Relaxed crystal structures

CoThCl6 (P42/mcm), relaxed in r2SCAN+U+rVV10:
{"group": "P4_2/mcm", "cell": {"a": 5.977, "c": 14.295}, "sites": [["Co", "2b", 0, 0, 0.25], ["Th", "2a", 0, 0, 0], ["Cl", "4i", 0.3049, 0.3049, 0], ["Cl", "8o", 0.2102, 0.2102, 0.3499]]}

CoThCl6 (C2/c), relaxed in r2SCAN+U+rVV10:
{"group": "I2/a", "cell": {"a": 6.315, "b": 19.935, "c": 6.346, "beta": 90.85}, "sites": [["Co", "4e", 0.25, 0.0411, 0], ["Th", "4e", 0.75, 0.1687, 0], ["Cl", "8f", 0.5855, 0.0479, 0.2094], ["Cl", "8f", 0.088, 0.1223, 0.2282], ["Cl", "8f", 0.529, 0.2151, 0.3364]]}

CoThCl6 (P21/c), relaxed in r2SCAN+U+rVV10:
{"group": "P2_1/c", "cell": {"a": 18.231, "b": 7.269, "c": 12.492, "beta": 94.06}, "sites": [["Co", "2a", 0, 0, 0], ["Co", "2c", 0, 0, 0.5], ["Co", "4e", 0.0004, 0.2502, 0.2504], ["Th", "4e", 0.3309, 0.0085, 0.0492], ["Th", "4e", 0.3325, 0.9921, 0.6897], ["Cl", "4e", 0.2449, 0.9221, 0.8615], ["Cl", "4e", 0.4188, 0.0816, 0.8777], ["Cl", "4e", 0.4372, 0.2525, 0.1325], ["Cl", "4e", 0.2264, 0.7478, 0.6062], ["Cl", "4e", 0.4016, 0.6779, 0.0184], ["Cl", "4e", 0.2613, 0.3216, 0.7207], ["Cl", "4e", 0.2756, 0.3499, 0.9901], ["Cl", "4e", 0.3864, 0.6496, 0.7492], ["Cl", "4e", 0.0713, 0.0003, 0.1744], ["Cl", "4e", 0.072, 0.4995, 0.1743], ["Cl", "4e", 0.0725, 0.2505, 0.4242], ["Cl", "4e", 0.0708, 0.7514, 0.4237]]}

CoThCl6 (Pnna), relaxed in r2SCAN+U+rVV10:
{"group": "Pnna", "cell": {"a": 6.489, "b": 8.386, "c": 18.105}, "sites": [["Th", "4c", 0.25, 0, 0.0861], ["Co", "4d", 0.2321, 0.25, 0.25], ["Cl", "8e", 0.5915, 0.8302, 0.0369], ["Cl", "8e", 0.3781, 0.2991, 0.1369], ["Cl", "8e", 0.0039, 0.0541, 0.213]]}

CoThCl6 (P-31c), relaxed in r2SCAN+U+rVV10:
{"group": "P-31c", "cell": {"a": 6.535, "c": 11.88}, "sites": [["Co", "2a", 0, 0, 0.25], ["Th", "2c", "1/3", "2/3", 0.25], ["Cl", "12i", 0.3084, 0.3062, 0.3708]]}

CoThCl6 (C2/c), relaxed in r2SCAN+U+rVV10:
{"group": "I2/a", "cell": {"a": 6.28, "b": 100.383, "c": 6.31, "beta": 90.05}, "sites": [["Co", "4e", 0.25, 0.0087, 0], ["Co", "4e", 0.75, 0.0264, 0], ["Co", "4e", 0.25, 0.0436, 0], ["Co", "4e", 0.75, 0.0616, 0], ["Co", "4e", 0.25, 0.0785, 0], ["Th", "4e", 0.75, 0.1036, 0], ["Th", "4e", 0.75, 0.1362, 0.5], ["Th", "4e", 0.25, 0.1687, 0.5], ["Th", "4e", 0.25, 0.2012, 0], ["Th", "4e", 0.75, 0.2338, 0], ["Cl", "8f", 0.583, 0.0088, 0.2112], ["Cl", "8f", 0.0827, 0.0262, 0.2114], ["Cl", "8f", 0.5838, 0.0439, 0.2116], ["Cl", "8f", 0.0814, 0.061, 0.2095], ["Cl", "8f", 0.5843, 0.0794, 0.2126], ["Cl", "8f", 0.086, 0.0945, 0.23], ["Cl", "8f", 0.5246, 0.1133, 0.3377], ["Cl", "8f", 0.9742, 0.1265, 0.1605], ["Cl", "8f", 0.4111, 0.1462, 0.2737], ["Cl", "8f", 0.5892, 0.1587, 0.7261], ["Cl", "8f", 0.0225, 0.1788, 0.8382], ["Cl", "8f", 0.4775, 0.1912, 0.6618], ["Cl", "8f", 0.9114, 0.2113, 0.7729], ["Cl", "8f", 0.0886, 0.2236, 0.2271], ["Cl", "8f", 0.5222, 0.2438, 0.3381]]}

CoThCl6 (P2/c), relaxed in r2SCAN+U+rVV10:
{"group": "P2/c", "cell": {"a": 6.252, "b": 10.026, "c": 6.352, "beta": 81.12}, "sites": [["Co", "2e", 0, 0.0828, 0.25], ["Th", "2e", 0, 0.337, 0.75], ["Cl", "4g", 0.2113, 0.0986, 0.5409], ["Cl", "4g", 0.2509, 0.2315, 0.0238], ["Cl", "4g", 0.2462, 0.5543, 0.9041]]}

ThCl4 (P21/c), no spin, relaxed in r2SCAN+U+rVV10:
{"group": "P2_1/n", "cell": {"a": 11.477, "b": 7.346, "c": 6.731, "beta": 96.94}, "sites": [["Th", "4e", 0.1808, 0.0069, 0.179], ["Cl", "4e", 0.0591, 0.921, 0.8015], ["Cl", "4e", 0.1816, 0.2516, 0.4948], ["Cl", "4e", 0.0951, 0.6776, 0.3006], ["Cl", "4e", 0.1646, 0.3473, 1.0013]]}

CoThCl6 (C2/c), relaxed in r2SCAN+U:
{"group": "I2/a", "cell": {"a": 6.351, "b": 100.598, "c": 6.494, "beta": 89.11}, "sites": [["Co", "4e", 0.25, 0.0088, 0], ["Co", "4e", 0.75, 0.0265, 0], ["Co", "4e", 0.25, 0.0439, 0], ["Co", "4e", 0.75, 0.0619, 0], ["Co", "4e", 0.25, 0.079, 0], ["Th", "4e", 0.75, 0.1042, 0], ["Th", "4e", 0.75, 0.1364, 0.5], ["Th", "4e", 0.25, 0.1691, 0.5], ["Th", "4e", 0.25, 0.2012, 0], ["Th", "4e", 0.75, 0.2339, 0], ["Cl", "8f", 0.58, 0.0089, 0.203], ["Cl", "8f", 0.0797, 0.0264, 0.2031], ["Cl", "8f", 0.5808, 0.0442, 0.2035], ["Cl", "8f", 0.0782, 0.0614, 0.2011], ["Cl", "8f", 0.581, 0.0799, 0.2042], ["Cl", "8f", 0.0819, 0.0951, 0.2207], ["Cl", "8f", 0.5299, 0.1135, 0.3381], ["Cl", "8f", 0.9683, 0.127, 0.1602], ["Cl", "8f", 0.4161, 0.1464, 0.2822], ["Cl", "8f", 0.5842, 0.1591, 0.7174], ["Cl", "8f", 0.0278, 0.1788, 0.8383], ["Cl", "8f", 0.4721, 0.1914, 0.6617], ["Cl", "8f", 0.9165, 0.2114, 0.7813], ["Cl", "8f", 0.0835, 0.2238, 0.2187], ["Cl", "8f", 0.5275, 0.2437, 0.3381]]}

CoThCl6 (P21/c), relaxed in r2SCAN+U:
{"group": "P2_1/c", "cell": {"a": 19.136, "b": 7.315, "c": 12.577, "beta": 93.73}, "sites": [["Co", "2a", 0, 0, 0], ["Co", "2c", 0, 0, 0.5], ["Co", "4e", 0, 0.2501, 0.2501], ["Th", "4e", 0.3317, 0.0037, 0.0491], ["Th", "4e", 0.3324, 0.9965, 0.6893], ["Cl", "4e", 0.2494, 0.9234, 0.8615], ["Cl", "4e", 0.4148, 0.0785, 0.8771], ["Cl", "4e", 0.4328, 0.2507, 0.1304], ["Cl", "4e", 0.2312, 0.7495, 0.6079], ["Cl", "4e", 0.3951, 0.6715, 0.0138], ["Cl", "4e", 0.2687, 0.3286, 0.7247], ["Cl", "4e", 0.2756, 0.3416, 0.9945], ["Cl", "4e", 0.3878, 0.6583, 0.7442], ["Cl", "4e", 0.0679, 0.0003, 0.1735], ["Cl", "4e", 0.0683, 0.4998, 0.1735], ["Cl", "4e", 0.0682, 0.2502, 0.4233], ["Cl", "4e", 0.0677, 0.7505, 0.4233]]}

CoThCl6 (P21/c), relaxed in r2SCAN+U+rVV10:
{"group": "P2_1/c", "cell": {"a": 18.971, "b": 12.405, "c": 7.005, "beta": 91.12}, "sites": [["Co", "4e", 0.0593, 0.2025, 0.0024], ["Co", "4e", 0.1486, 0.048, 0.3803], ["Th", "4e", 0.2549, 0.6366, 0.1899], ["Th", "4e", 0.4148, 0.1258, 0.8889], ["Cl", "4e", 0.0027, 0.6998, 0.7823], ["Cl", "4e", 0.0757, 0.0335, 0.1229], ["Cl", "4e", 0.1189, 0.5398, 0.151], ["Cl", "4e", 0.1668, 0.2249, 0.4417], ["Cl", "4e", 0.17, 0.7146, 0.4843], ["Cl", "4e", 0.2552, 0.5348, 0.8391], ["Cl", "4e", 0.2693, 0.0522, 0.8889], ["Cl", "4e", 0.3382, 0.2108, 0.2105], ["Cl", "4e", 0.3395, 0.7264, 0.4737], ["Cl", "4e", 0.3955, 0.541, 0.141], ["Cl", "4e", 0.4426, 0.5277, 0.6589], ["Cl", "4e", 0.4907, 0.2159, 0.5752]]}

CoThCl6 (C2/c), relaxed in HSE06+D3:
{"group": "I2/a", "cell": {"a": 6.282, "b": 19.812, "c": 6.262, "beta": 91.44}, "sites": [["Co", "4e", 0.25, 0.0412, 0], ["Th", "4e", 0.75, 0.1684, 0], ["Cl", "8f", 0.5877, 0.048, 0.2118], ["Cl", "8f", 0.0896, 0.1219, 0.231], ["Cl", "8f", 0.5283, 0.2156, 0.3348]]}

CoThCl6 (Pnna), relaxed in HSE06+D3:
{"group": "Pnna", "cell": {"a": 6.399, "b": 8.133, "c": 18.093}, "sites": [["Th", "4c", 0.25, 0, 0.0857], ["Co", "4d", 0.2446, 0.25, 0.25], ["Cl", "8e", 0.5934, 0.8249, 0.0373], ["Cl", "8e", 0.3849, 0.3047, 0.136], ["Cl", "8e", 0.0037, 0.0549, 0.2125]]}
